Relaxed structures: Ge/Zn0.875Mg0.125S0.125Se0.875 on GaAs(110)

Each layer is strained to the substrate's lattice, and an alloy is one quasirandom cell.

Bulk Zn0.875Mg0.125S0.125Se0.875, strained in its (110) plane (2 Mg, 2 S, 14 Se and 14 Zn atoms), relaxed in r2SCAN+rVV10:
32
Lattice="7.9917 0 0 0 11.302 0 0 0 7.9838" pbc="T T T"
Se 6.008 4.22 1.01
Se 1.991 4.282 0.953
Zn 4.016 5.656 0.993
Zn 7.978 5.682 0.993
S 1.988 9.924 1.01
Se 5.989 9.91 1.001
Zn 3.937 11.23 0.994
Zn 0.038 11.28 1.047
Se 0.014 7.139 2.944
Zn 2.013 8.551 2.925
Se 4.042 1.336 2.974
S 7.938 1.332 2.977
Mg 1.939 2.742 2.967
Zn 6.044 2.728 2.972
Se 3.985 7.081 2.988
Zn 5.978 8.492 2.982
Zn 7.977 0.034 4.938
Se 2.05 4.217 5.017
Se 5.957 4.158 4.976
Mg 0 5.679 5.017
Zn 4.013 5.657 4.993
Se 1.987 9.91 4.981
Se 6.002 9.893 4.987
Zn 4.005 11.289 4.996
Se 0.011 1.386 6.999
Se 3.984 1.375 7.008
Zn 2.009 2.813 6.993
Zn 5.985 2.784 7.006
Se 3.991 7.099 6.991
Zn 5.984 8.512 6.997
Se 0.012 7.165 7.054
Zn 2.01 8.577 7.058

A superlattice of the two layers (64 Ge, 4 Mg, 4 S, 28 Se and 28 Zn atoms), relaxed in r2SCAN:
128
Lattice="7.9917 0 0 0 11.302 0 0 0 31.955" pbc="T T T"
Ge 6.005 4.291 0.936
Ge 2.019 9.949 0.943
Ge 2.008 4.287 0.955
Ge 5.993 9.953 0.955
Ge 0.011 0.032 1.092
Ge 4.005 0.045 1.127
Ge 0.011 5.683 1.135
Ge 4.006 5.686 1.099
Ge 0.013 1.591 2.992
Ge 4.007 1.604 3.012
Ge 2.007 3.008 3.027
Ge 6.008 3.008 3.014
Ge 0.011 7.24 3.02
Ge 4.009 7.243 2.996
Ge 2.008 8.652 3.012
Ge 6.008 8.653 3.018
Ge 0.011 0.155 4.987
Ge 4.007 0.156 4.993
Ge 2.008 4.398 5.027
Ge 6.007 4.395 5.023
Ge 0.011 5.81 5.007
Ge 4.007 5.808 4.991
Ge 2.009 10.045 5.019
Ge 6.005 10.046 5.019
Ge 0.011 1.569 6.991
Ge 4.005 1.568 6.991
Ge 2.008 2.981 7.014
Ge 6.003 2.98 7.018
Ge 0.01 7.227 6.997
Ge 4.006 7.224 6.991
Ge 2.009 8.638 7.022
Ge 6.004 8.637 7.014
Ge 0.007 0.158 8.993
Ge 4.004 0.158 8.988
Ge 2.005 4.398 9.004
Ge 6.002 4.395 9.015
Ge 0.007 5.809 8.986
Ge 4.004 5.808 8.987
Ge 2.006 10.047 9.026
Ge 6.001 10.048 9.009
Ge 0.004 1.571 10.991
Ge 4.001 1.574 10.977
Ge 2.003 2.983 10.997
Ge 5.998 2.987 11.021
Ge 0.001 7.217 10.979
Ge 4.003 7.215 10.987
Ge 2.002 8.625 11.028
Ge 5.998 8.632 11.004
Ge 0.004 0.172 12.996
Ge 3.996 0.18 12.976
Ge 1.999 4.418 12.981
Ge 5.994 4.41 13.027
Ge 0.003 5.829 12.982
Ge 3.993 5.832 12.999
Ge 2.002 10.065 13.022
Ge 5.993 10.072 12.988
Ge 5.995 2.831 14.916
Ge 1.994 2.86 14.862
Ge 5.993 8.515 14.876
Ge 7.985 7.127 15.043
Ge 1.993 8.537 14.952
Ge 0.016 1.446 15.081
Ge 3.978 1.449 15.055
Ge 3.998 7.127 15.073
Zn 4.017 5.625 16.935
Zn 7.967 5.641 16.903
Zn 3.914 11.201 16.885
Se 6.002 4.113 17.047
Se 1.988 4.177 16.957
S 1.982 9.795 16.992
Se 5.987 9.813 16.984
Zn 0.051 11.258 16.975
Se 0.009 6.992 18.946
Zn 2.009 8.396 18.912
Se 4.021 1.162 18.986
S 7.926 1.169 19.015
Zn 6.025 2.539 18.974
Mg 1.921 2.564 18.956
Se 3.978 6.935 19.015
Zn 5.973 8.336 18.962
Se 5.942 4.014 20.945
Se 2.033 4.066 20.982
Zn 3.995 5.506 21
Mg 7.977 5.526 21.001
Se 5.99 9.741 20.965
Se 1.975 9.755 20.964
Zn 3.989 11.13 21.008
Zn 7.968 11.179 20.961
Se 3.972 1.233 23.002
Se 7.991 1.245 22.997
Zn 5.973 2.64 22.97
Zn 1.995 2.668 22.966
Se 3.98 6.944 22.989
Se 0 7.002 23.038
Zn 1.998 8.412 23.027
Zn 5.974 8.351 22.968
Se 1.984 4.125 24.916
S 1.977 9.774 24.944
Se 5.978 9.765 24.944
Se 5.999 4.07 24.955
Zn 4.007 5.502 24.967
Zn 7.972 5.525 24.965
Zn 0.029 11.126 25.011
Zn 3.921 11.082 24.965
Zn 2.01 8.404 26.845
Se 4.026 1.181 26.95
S 7.929 1.177 26.938
Mg 1.922 2.583 26.922
Zn 6.032 2.566 26.898
Se 3.98 6.937 26.949
Se 0.013 6.989 26.912
Zn 5.977 8.342 26.911
Se 5.96 4.008 28.873
Zn 4.012 5.474 28.925
Se 6.007 9.724 28.922
Se 1.986 9.753 28.887
Zn 7.975 11.166 28.888
Se 2.041 4.061 28.957
Mg 7.986 5.515 28.969
Zn 4.012 11.111 28.964
Se 0.005 1.321 30.907
Se 4.006 1.305 30.944
Se 4.006 6.967 30.912
Zn 2.015 2.791 31.048
Zn 5.992 2.801 31.014
Se 0.004 7.035 31.019
Zn 2.026 8.486 31.006
Zn 5.977 8.479 31.036
